Relaxed structures: amorphous Si93La7 oxynitride with 16% N

A learned potential made each cell by melting and quenching, and set its density. DFT then relaxed only the atoms.

A cell of the glass (La2N8O43Si26), relaxed in r2SCAN:
79
Lattice="10.3665 0 0 0 10.3665 0 0 0 10.3665" pbc="T T T"
O 6.353 4.06 0.148
La 3.806 5.88 0.406
O 4.635 0.935 0.646
O 1.963 3.794 0.581
Si 9.422 1.752 0.919
O 9.318 0.126 1.082
O 0.317 8.222 1.11
O 7.897 2.208 1.171
O 4.834 8.753 1.192
Si 6.785 3.318 1.552
O 0.149 2.332 1.985
Si 1.577 3.096 2.009
Si 9.949 9.313 2
Si 4.325 1.558 2.119
O 2.838 2.12 2.336
O 5.475 2.666 2.284
O 7.452 4.223 2.688
O 4.535 5.791 2.673
Si 5.133 9.207 2.76
O 6.733 9.305 2.822
O 9.043 8.421 3.023
O 0.539 10.142 2.998
O 4.466 0.267 3.118
O 1.485 4.283 3.078
N 7.006 6.616 3.62
Si 7.589 8.198 3.656
O 9.518 5.311 3.833
Si 7.909 5.162 3.922
Si 5.262 6.508 3.898
O 4.719 8.112 3.878
Si 0.707 5.119 4.219
O 1.356 6.592 4.279
Si 0.226 10.281 4.562
O 1.165 1.113 5.047
O 9.059 0.245 5.069
O 7.397 8.627 5.24
O 0.662 8.928 5.258
O 7.579 4.568 5.385
O 5.133 6.126 5.489
Si 1.354 7.526 5.608
O 0.95 4.405 5.656
O 2.828 7.73 6.111
Si 8.166 9.733 6.118
O 2.635 2.585 6.411
Si 1.788 1.227 6.519
O 0.372 6.862 6.722
Si 2.044 4.045 6.8
La 4.518 8.785 6.819
O 6.959 0.193 6.911
O 3.311 5.007 6.87
Si 7.749 4.704 7.033
Si 4.822 5.595 7.04
N 2.702 0.063 7.232
O 8.206 6.319 7.276
N 9.15 9.011 7.313
O 0.249 1.267 7.553
N 6.085 4.538 7.647
Si 9.452 7.293 7.605
N 8.788 3.62 7.709
O 4.777 6.873 8.046
N 1.308 3.7 8.324
Si 9.891 10.222 8.304
Si 10.092 2.987 8.391
Si 6.975 0.655 8.507
O 6.234 2.04 8.768
Si 2.331 0.029 8.862
O 8.53 0.541 8.94
Si 5.662 3.571 9.034
O 9.89 7.229 9.171
N 0.833 9.57 9.194
O 6.09 9.869 9.31
N 4.025 3.772 9.381
O 3.553 9.462 9.449
Si 2.488 3.133 9.497
O 2.354 1.493 9.596
O 9.993 2.355 9.896
Si 0.767 7.963 9.938
O 2.106 7.099 10.005
Si 4.824 9.861 10.343

A cell of the glass (La2N8O43Si26), relaxed in r2SCAN:
79
Lattice="10.3665 0 0 0 10.3665 0 0 0 10.3665" pbc="T T T"
N 3.014 0.677 0.14
O 0.616 2.056 0.114
Si 4.586 6.946 0.143
O 3.853 8.38 0.274
Si 7.131 0.601 0.374
O 6.102 7.115 0.703
O 3.812 5.729 0.903
Si 0.023 3.362 0.955
Si 3.922 1.837 1.053
O 8.505 6.077 1.126
Si 4.369 4.224 1.182
Si 7.352 7.017 1.737
O 5.831 4.452 1.846
O 7.657 0.556 1.873
O 9.085 3.163 1.915
O 4.826 0.934 2.029
O 1.077 3.96 2.028
N 3.456 3.13 2.137
O 8.039 8.411 2.068
Si 8.34 9.819 2.838
O 9.946 10.029 3.04
Si 2.04 3.153 3.078
O 6.831 6.393 3.186
Si 6.232 4.864 3.339
N 1.573 1.593 3.496
Si 8.861 3.299 3.544
O 7.324 3.803 3.848
La 3.974 0.611 4.046
Si 0.143 0.865 4.008
O 9.178 1.83 4.13
O 4.441 8.678 4.137
O 7.574 9.81 4.232
O 4.925 4.966 4.298
N 9.839 4.335 4.476
N 2.327 4.023 4.608
O 2.874 6.665 4.839
Si 3.492 5.165 5.071
Si 3.554 8.056 5.298
La 6.881 8.166 5.398
O 0.343 0.296 5.547
Si 0.84 4.003 5.505
O 8.707 6.846 5.458
Si 9.351 5.435 5.734
O 5.202 0.356 5.926
O 2.651 9.251 5.984
O 0.516 5.347 6.402
O 0.694 2.712 6.476
O 4.574 7.625 6.521
O 8.373 4.535 6.735
O 3.905 5.114 6.678
Si 0.344 1.19 6.903
O 6.388 6.134 7.144
Si 4.787 6.268 7.401
Si 5.484 0.264 7.477
O 9.227 1.035 7.604
Si 2.549 9.627 7.596
O 6.993 9.813 7.557
Si 7.46 5.141 7.889
N 1.554 0.644 8.027
O 5.667 1.732 8.126
O 9.498 8.833 8.12
Si 8.481 10.104 8.245
O 1.783 8.349 8.294
N 4.143 9.815 8.265
O 6.512 4.131 8.693
O 8.341 6.022 8.898
O 4.545 6.482 8.954
Si 0.385 8.498 9.141
Si 5.937 2.775 9.33
Si 1.417 0.781 9.825
O 8.243 10.252 9.819
O 0.071 7.136 9.946
Si 4.186 9.843 9.993
Si 9.375 5.93 10.136
O 10.091 4.486 10.191
O 0.622 9.751 10.165
O 7.082 2.145 10.28
N 4.577 3.049 10.311
O 5.74 10.217 10.301

A cell of the glass (La2N8O43Si26), relaxed in r2SCAN:
79
Lattice="10.3665 0 0 0 10.3665 0 0 0 10.3665" pbc="T T T"
O 4.708 3.068 0.143
O 5.718 6.898 0.063
O 8.58 7.581 0.114
Si 5.682 1.769 0.308
O 8.928 1.554 0.443
O 4.819 0.444 0.79
O 7.52 5.407 0.947
Si 4.336 7.174 0.988
Si 1.308 9.868 1.431
O 0.817 1.014 1.548
O 10.349 6.125 1.527
Si 9.449 7.563 1.525
Si 9.861 1.911 1.691
O 6.589 2.031 1.66
O 10.354 3.495 1.723
O 0.104 8.779 1.848
O 4.776 8.453 1.917
N 3.645 5.91 2.064
Si 4.362 10.03 2.146
O 2.721 9.877 2.237
Si 7.597 5.813 2.528
Si 10.235 4.852 2.639
O 8.263 7.317 2.635
O 4.779 3.34 2.85
Si 4.695 4.922 3.005
O 9.165 1.485 3.095
Si 5.883 2.156 3.12
O 8.705 4.858 3.194
O 6.143 5.648 3.2
N 5.119 0.581 3.513
Si 2.517 5.902 3.573
N 0.982 5.059 3.922
O 2.425 7.438 4
O 6.826 2.808 4.272
O 3.772 5.125 4.394
O 0.977 1.502 4.54
Si 9.731 1.638 4.607
O 3.5 1.943 4.975
Si 4.338 0.529 5.096
O 3.385 9.576 5.113
N 9.354 3.178 5.245
Si 2.691 8.136 5.461
O 9.175 0.502 5.603
Si 2.041 2.012 5.641
Si 7.654 3.444 5.587
Si 0.257 4.309 5.652
O 1.174 8.28 6.042
O 1.623 3.508 6.091
N 7.38 5.052 6.09
O 3.627 7.212 6.367
O 6.984 2.445 6.719
La 4.967 5.433 6.675
N 4.871 0.649 6.809
O 2.099 0.999 6.904
O 9.06 7.413 6.906
N 10.091 5.14 7.016
Si 8.512 5.846 7.081
Si 8.964 0.254 7.199
Si 0.134 8.099 7.259
O 7.387 10.248 7.327
Si 6.379 1.165 7.541
O 10.028 9.556 7.746
Si 3.403 0.509 7.757
O 4.194 3.948 8.054
O 9.201 1.535 8.154
O 3.133 9.34 8.24
O 1.088 7.542 8.547
O 7.591 6.09 8.573
O 3.517 1.511 8.995
N 6.665 1.617 9.249
Si 3.597 3.13 9.308
Si 2.267 8.462 9.289
Si 8.358 2.172 9.406
O 8.759 3.715 9.411
La 0.338 4.818 9.387
O 2.169 3.702 9.742
Si 7.313 6.518 10.125
O 3.19 7.485 10.213
O 1.546 9.519 10.249

A cell of the glass (La2N8O43Si26), relaxed in r2SCAN:
79
Lattice="10.3665 0 0 0 10.3665 0 0 0 10.3665" pbc="T T T"
Si 8.344 0.252 0.288
Si 10.269 1.631 0.444
O 5.112 8.888 0.407
N 3.702 2.896 0.932
O 8.713 1.732 0.972
N 9.333 5.634 0.964
O 1.655 8.918 0.957
Si 7.643 5.743 1.338
O 1.136 1.766 1.442
O 7.978 9.526 1.371
Si 2.178 2.976 1.825
O 1.245 4.281 1.858
O 4.402 0.529 2.005
Si 4.709 9.304 1.953
O 7.416 7.111 2.143
Si 0.244 5.529 2.155
O 7.075 4.578 2.282
O 1.25 6.786 2.27
Si 4.435 2.115 2.359
Si 1.913 8.254 2.444
O 3.534 8.347 2.525
Si 7.461 8.635 2.623
O 5.954 9.082 2.939
O 5.868 2.497 3.044
N 3.034 2.602 3.25
Si 7.043 3.561 3.534
O 9.889 5.27 3.582
O 8.59 3.005 3.767
O 1.295 8.942 3.764
O 8.382 8.868 3.904
Si 9.741 3.943 4.522
O 0.875 3.297 4.658
Si 2.537 3.294 4.704
O 3.212 4.746 4.94
O 6.66 4.23 4.978
O 1.888 6.839 5.157
Si 1.228 8.335 5.315
Si 8.468 8.741 5.534
Si 3.206 6.129 5.785
O 4.671 6.848 5.755
O 3.198 2.377 5.88
O 9.085 4.323 5.955
O 7.303 7.627 5.966
N 10.09 8.58 6.021
O 2.462 8.953 6.237
O 5.358 9.381 6.251
O 8.038 10.123 6.332
Si 7.507 4.119 6.417
Si 5.751 7.86 6.484
O 7.262 2.665 7.027
Si 2.511 2.209 7.33
La 6.117 0.762 7.411
O 1.33 3.341 7.372
O 2.912 5.874 7.366
O 7.082 5.25 7.533
N 1.802 0.767 7.564
La 9.858 0.029 7.726
Si 2.537 9.67 7.671
N 5.792 7.514 8.298
O 3.717 2.428 8.475
O 3.969 9.546 8.499
O 9.958 4.913 8.694
Si 6.997 6.332 8.746
O 1.439 8.929 8.657
Si 0.796 3.868 8.798
Si 3.209 5.713 8.936
O 8.498 7.018 8.971
O 7.569 0.263 9.266
O 4.555 4.803 9.278
Si 4.624 8.263 9.345
O 0.162 2.544 9.514
N 2.184 4.455 9.576
Si 3.646 3.503 9.726
Si 9.651 6.136 9.707
N 3.267 7.245 9.698
O 0.649 6.921 9.875
Si 1.76 8.04 9.966
O 9.985 0.092 10.231
O 6.833 5.732 10.278

A cell of the glass (La2N8O43Si26), relaxed in r2SCAN:
79
Lattice="10.3665 0 0 0 10.3665 0 0 0 10.3665" pbc="T T T"
O 9.374 0.269 0.73
O 5.062 2.904 0.726
N 4.84 5.515 0.661
O 10.087 5.092 0.893
Si 4.95 1.35 1.117
Si 6.559 5.489 1.087
N 7.329 6.985 1.242
O 2.618 3.435 1.264
Si 4.155 4.082 1.428
O 6.357 0.875 1.739
O 0.859 1.57 1.845
Si 9.962 0.632 2.225
N 3.714 1.185 2.334
Si 2.272 2.218 2.35
O 6.785 4.481 2.371
Si 10.082 5.59 2.516
N 9.662 7.321 2.488
Si 7.913 7.765 2.598
O 7.768 9.369 2.682
O 8.681 1.268 3.046
O 4.286 4.221 3.011
Si 7.217 0.491 3.063
O 2.068 7.898 3.105
O 0.2 9.759 3.084
O 1.125 5.409 3.181
Si 0.477 8.198 3.402
O 8.962 4.931 3.489
O 4.226 9.216 3.581
Si 4.336 0.45 3.746
Si 7.468 4.431 3.839
O 2.01 2.632 3.864
O 7.159 7.425 3.996
O 4.468 6.764 4.132
Si 3.362 7.986 4.075
N 5.992 0.7 4.315
La 2.735 4.564 4.522
O 7.696 3.106 4.758
Si 5.971 6.754 4.818
O 6.497 5.234 4.91
O 0.274 7.806 4.99
O 3.731 0.855 5.232
O 2.799 7.97 5.604
Si 5.218 1.115 5.895
Si 1.315 7.742 6.233
N 5.437 2.799 6.309
Si 7.166 2.817 6.26
O 5.813 7.481 6.259
O 7.549 1.217 6.58
O 1.345 6.254 6.978
O 3.114 4.319 7.089
O 0.926 8.92 7.223
O 7.762 3.741 7.428
N 5.316 0.322 7.488
Si 4.556 3.551 7.596
Si 6.415 7.645 7.749
Si 7.016 0.273 7.841
O 7.321 9.016 7.909
Si 2.126 5.26 8.038
O 7.535 6.505 8.037
N 5.484 4.785 8.322
O 3.862 2.332 8.451
Si 7.376 4.896 8.535
O 2.668 10.283 8.608
O 0.085 0.546 8.703
Si 4.076 0.724 8.665
Si 1.152 9.664 8.659
O 9.198 5.127 8.861
O 5.326 7.421 8.936
O 1.193 4.367 9.01
O 3.103 6.097 8.995
O 7.821 0.895 9.112
Si 4.682 5.945 9.359
Si 9.332 1.129 9.716
Si 10.138 4.23 9.817
O 0.708 8.575 9.752
O 9.639 2.708 9.975
La 9.2 7.317 10.008
O 4.695 0.475 10.14
O 7.267 4.758 10.174

A cell of the glass (La2N8O43Si26), relaxed in r2SCAN:
79
Lattice="10.3665 0 0 0 10.3665 0 0 0 10.3665" pbc="T T T"
O 8.932 10.216 0.367
O 3.303 0.803 0.583
Si 4.838 1.364 0.808
O 5.762 0.035 0.937
O 2.616 4.577 0.866
Si 0.975 4.315 1.036
O 6.914 5.972 1.453
O 0.633 2.841 1.588
O 0.163 5.437 1.822
O 4.219 8.368 1.931
O 5.014 2.226 2.17
O 0.627 8.219 2.227
Si 5.494 9.3 2.167
N 6.945 8.543 2.516
La 8.956 9.837 2.577
Si 0.233 6.751 2.746
Si 7.363 6.948 2.711
O 1.295 0.611 3.02
Si 0.716 2.086 3.041
O 9.002 7.002 3.072
La 2.604 8.997 3.304
O 4.795 10.342 3.367
Si 5.503 1.471 3.577
O 9.557 1.847 3.584
N 7.111 1.093 3.717
O 1.471 6.368 3.795
O 1.404 3.175 4.023
O 7.744 3.731 4.022
O 6.796 6.208 4.039
Si 8.152 2.194 4.352
O 4.896 2.464 4.794
Si 7.395 5.018 4.922
N 3.5 7.424 5.13
Si 2.41 6.193 5.198
Si 1.816 3.374 5.568
N 3.141 4.524 5.582
O 8.819 5.412 5.61
O 5.96 8.757 5.675
Si 4.725 3.755 5.772
O 6.09 4.634 5.872
O 8.859 9.366 5.893
O 8.395 2.084 5.972
O 3.631 9.927 5.958
O 2.338 1.932 6.101
Si 4.395 8.43 6.093
O 1.098 6.336 6.214
O 0.516 3.903 6.417
Si 10.173 5.386 6.531
Si 7.289 9.095 6.526
O 1.126 9.931 6.5
Si 2.503 0.438 6.711
Si 9.981 9.71 7.078
O 7.033 0.164 7.281
Si 8.128 1.402 7.416
O 4.92 3.084 7.441
O 7.562 7.747 7.39
O 4.44 7.952 7.641
O 9.569 5.963 7.91
N 9.561 0.737 8.04
N 3.056 0.812 8.301
O 7.484 2.576 8.354
Si 8.79 7.304 8.392
N 9.843 8.651 8.452
Si 3.801 2.325 8.564
O 2.802 3.564 8.705
Si 6.14 3.268 8.842
O 3.003 6.197 9.06
Si 4 7.499 9.119
O 6.397 4.739 9.421
Si 9.869 10.102 9.475
Si 2.369 4.829 9.615
N 5.061 2.3 9.735
O 8.02 6.889 9.749
O 3.182 8.766 9.714
O 0.744 4.621 9.791
Si 2.645 10.288 9.75
O 5.338 7.068 9.92
O 1.058 10.307 9.929
Si 6.652 6.175 10.237
